Relaxed surfaces of Zn2SiS4 (Pnma)

Miller indices refer to the conventional cell with roughly a = 12.5 Å, b = 7.7 Å, c = 6.0 Å. A slab's termination, or an adsorbate's site, needn't be the most stable one. Unless it was free, the lattice is the bulk crystal's, which may come from another functional.

A (001) slab (32 S, 8 Si and 16 Zn atoms), relaxed in r2SCAN+rVV10:
56
Lattice="7.682 0 0 0 12.4181 0 0 0 26.8003" pbc="T T F"
S 1.92 5.065 6.935
S 0.083 8.029 7.091
S 3.758 8.029 7.091
S 5.761 5.022 7.729
Si 1.92 7.298 7.701
Zn 0.263 4.538 8.278
Zn 3.578 4.538 8.278
Zn 4.021 8.31 9.353
Zn 7.502 8.31 9.353
Si 5.761 5.245 9.873
S 1.92 7.248 9.857
S 5.761 0.967 10.031
S 3.908 10.494 10.21
S 7.615 10.494 10.21
S 3.92 4.357 10.534
S 7.603 4.357 10.534
S 5.761 7.259 10.518
S 1.92 1.093 10.636
Si 5.761 11.351 10.819
Zn 4.034 2.085 11.064
Zn 7.489 2.085 11.064
Zn 0.17 10.204 12.553
Zn 3.671 10.204 12.553
Si 1.92 0.967 12.773
S 5.761 11.275 12.956
S 1.92 5.163 13.292
S 0.07 1.826 13.413
S 3.771 1.826 13.413
S 0.07 8.035 13.388
S 3.771 8.035 13.388
S 1.92 11.372 13.508
S 5.761 5.066 13.845
Si 1.92 7.176 14.027
Zn 0.17 3.995 14.247
Zn 3.671 3.995 14.247
Zn 4.034 8.295 15.736
Zn 7.489 8.295 15.736
Si 5.761 5.142 15.981
S 1.92 7.302 16.164
S 5.761 1.05 16.282
S 3.92 10.566 16.267
S 7.603 10.566 16.267
S 3.908 4.285 16.59
S 7.615 4.285 16.59
S 5.761 7.176 16.769
S 1.92 1.039 16.943
Si 5.761 11.454 16.928
Zn 4.021 2.101 17.448
Zn 7.502 2.101 17.448
Zn 0.263 10.747 18.522
Zn 3.578 10.747 18.522
Si 1.92 1.089 19.1
S 5.761 11.231 19.072
S 0.083 1.819 19.709
S 3.758 1.819 19.709
S 1.92 11.274 19.865

A (001) slab (32 S, 8 Si and 16 Zn atoms), relaxed in r2SCAN+rVV10:
56
Lattice="7.682 0 0 0 12.4181 0 0 0 24.5978" pbc="T T F"
S 5.761 7.176 7.238
S 1.92 7.078 7.328
S 5.761 0.909 7.435
Si 5.761 5.114 7.617
S 3.913 4.308 7.676
S 7.61 4.308 7.676
Zn 0.115 8.204 7.67
Zn 3.726 8.204 7.67
S 3.899 10.498 7.716
S 7.624 10.498 7.716
S 1.92 1.075 8.033
Si 5.761 11.361 8.315
Zn 4.033 2.132 8.365
Zn 7.49 2.132 8.365
Zn 0.19 10.353 10.097
Zn 3.651 10.353 10.097
Si 1.92 1.043 10.152
S 1.92 5.222 10.516
S 5.761 11.351 10.451
S 0.057 8.108 10.717
S 3.784 8.108 10.717
S 0.059 1.895 10.759
S 3.782 1.895 10.759
S 1.92 11.499 11.045
S 5.761 5.121 11.169
Si 1.92 7.215 11.291
Zn 0.181 4.073 11.475
Zn 3.66 4.073 11.475
Zn 4.022 8.345 13.122
Zn 7.501 8.345 13.122
Si 5.761 5.203 13.306
S 1.92 7.298 13.429
S 5.761 0.919 13.553
S 3.9 10.523 13.839
S 7.623 10.523 13.839
S 3.898 4.31 13.881
S 7.625 4.31 13.881
S 1.92 1.067 14.147
S 5.761 7.196 14.082
Si 5.761 11.376 14.446
Zn 4.031 2.065 14.501
Zn 7.492 2.065 14.501
Zn 0.192 10.286 16.233
Zn 3.649 10.286 16.233
Si 1.92 1.057 16.283
S 5.761 11.343 16.565
S 0.058 1.92 16.882
S 3.783 1.92 16.882
Zn 3.956 4.214 16.928
Zn 7.567 4.214 16.928
S 0.072 8.11 16.922
S 3.769 8.11 16.922
Si 1.92 7.304 16.981
S 1.92 11.509 17.163
S 5.761 5.34 17.27
S 1.92 5.242 17.36

A (210) slab (48 S, 12 Si and 24 Zn atoms), relaxed in r2SCAN+rVV10:
84
Lattice="6.1956 0 0 0 19.755 0 0 0 27.4706" pbc="T T F"
S 1.723 9.831 6.757
S 1.375 19.709 6.757
Zn 2.452 1.768 7.423
S 4.597 2.495 7.411
Zn 0.646 11.646 7.423
S 4.696 12.372 7.411
S 1.476 6.597 7.968
S 1.622 16.475 7.968
Si 0.979 8.693 8.329
Si 2.119 18.57 8.329
S 4.996 8.641 8.451
S 4.297 18.518 8.451
Zn 5.483 6.425 8.641
Zn 3.81 16.302 8.641
S 1.839 3.063 9.327
Si 3.985 3.065 9.311
S 1.259 12.941 9.327
Si 5.309 12.943 9.311
Zn 2.159 5.354 9.816
Zn 0.939 15.231 9.816
S 4.494 5.045 10.033
S 4.799 14.923 10.033
S 1.526 9.505 10.251
S 1.572 19.382 10.251
Zn 5.37 9.603 10.611
Zn 3.923 19.48 10.611
S 4.846 1.81 10.842
S 4.447 11.688 10.842
S 1.29 6.007 11.845
S 1.808 15.885 11.845
Zn 2.256 8.098 11.921
Zn 0.842 17.976 11.921
S 4.626 8.135 12.245
S 4.667 18.013 12.245
Zn 3.917 2.417 12.852
S 1.545 2.777 12.852
Zn 5.376 12.295 12.852
S 1.553 12.655 12.852
S 4.288 4.704 13.421
Si 2.158 4.752 13.372
Si 0.939 14.63 13.372
S 5.005 14.581 13.421
S 1.908 9.077 14.049
S 1.19 18.954 14.049
Si 4.037 9.028 14.098
Si 5.256 18.906 14.098
S 4.642 1.126 14.618
Zn 0.819 1.486 14.619
S 4.651 11.003 14.618
Zn 2.278 11.363 14.619
S 1.57 5.645 15.225
S 1.528 15.523 15.225
Zn 3.939 5.682 15.55
Zn 5.354 15.56 15.55
S 4.905 7.774 15.626
S 4.388 17.651 15.626
S 1.749 2.093 16.628
S 1.349 11.97 16.628
Zn 0.826 4.178 16.86
Zn 2.272 14.056 16.86
S 4.67 4.276 17.219
S 4.624 14.153 17.219
S 1.702 8.736 17.438
S 1.396 18.613 17.438
Zn 4.036 8.427 17.655
Zn 5.257 18.304 17.655
S 4.936 0.84 18.144
S 4.357 10.717 18.144
Si 0.887 0.838 18.159
Si 2.211 10.715 18.159
Zn 0.712 7.356 18.829
Zn 2.386 17.234 18.829
S 1.2 5.14 19.02
S 1.898 15.017 19.02
Si 5.216 5.088 19.142
Si 4.077 14.965 19.142
S 4.72 7.183 19.503
S 4.574 17.061 19.503
Zn 5.55 2.135 20.047
Zn 3.743 12.012 20.047
S 1.5 1.408 20.059
S 1.598 11.286 20.059
S 4.473 3.949 20.714
S 4.821 13.827 20.714

A (101) slab (32 S, 8 Si and 16 Zn atoms), relaxed in r2SCAN+rVV10:
56
Lattice="7.682 0 0 0 13.8779 0 0 0 23.8776" pbc="T T F"
S 3.945 12.973 6.796
S 7.577 12.973 6.796
S 1.92 6.826 7.089
S 5.761 6.418 7.711
Si 5.761 13.418 7.716
S 5.761 1.775 8.01
Zn 0.248 5.666 7.997
Zn 3.593 5.666 7.997
S 0.067 9.398 8.517
S 3.774 9.398 8.517
S 1.92 1.556 8.633
Si 1.92 8.424 8.724
Zn 0.174 11.811 8.719
Zn 3.667 11.811 8.719
Zn 4.045 2.195 9.418
Zn 7.477 2.195 9.418
Si 5.761 5.628 9.732
S 5.761 12.429 9.657
S 3.927 4.546 9.937
S 7.596 4.546 9.937
S 1.92 12.2 10.207
Si 1.92 0.438 10.461
S 1.92 7.479 10.63
Zn 4.019 8.664 10.761
Zn 7.504 8.664 10.761
S 5.761 7.181 11.178
S 0.056 0.922 11.416
S 3.785 0.922 11.416
S 3.897 10.19 12.462
S 7.626 10.19 12.462
S 1.92 3.931 12.7
Zn 0.178 2.448 13.116
Zn 3.663 2.448 13.116
S 5.761 3.633 13.248
Si 5.761 10.674 13.417
S 5.761 12.789 13.67
S 0.086 6.566 13.941
S 3.755 6.566 13.941
Si 1.92 5.484 14.145
S 1.92 12.561 14.221
Zn 0.204 8.916 14.46
Zn 3.636 8.916 14.46
Si 5.761 2.688 15.154
S 5.761 9.556 15.245
Zn 4.015 13.179 15.159
Zn 7.508 13.179 15.159
S 3.908 1.714 15.361
S 7.615 1.714 15.361
Zn 4.089 5.446 15.881
Zn 7.434 5.446 15.881
S 1.92 9.337 15.868
S 1.92 4.694 16.166
Si 1.92 11.572 16.161
S 5.761 4.286 16.789
S 0.104 12.017 17.082
S 3.737 12.017 17.082
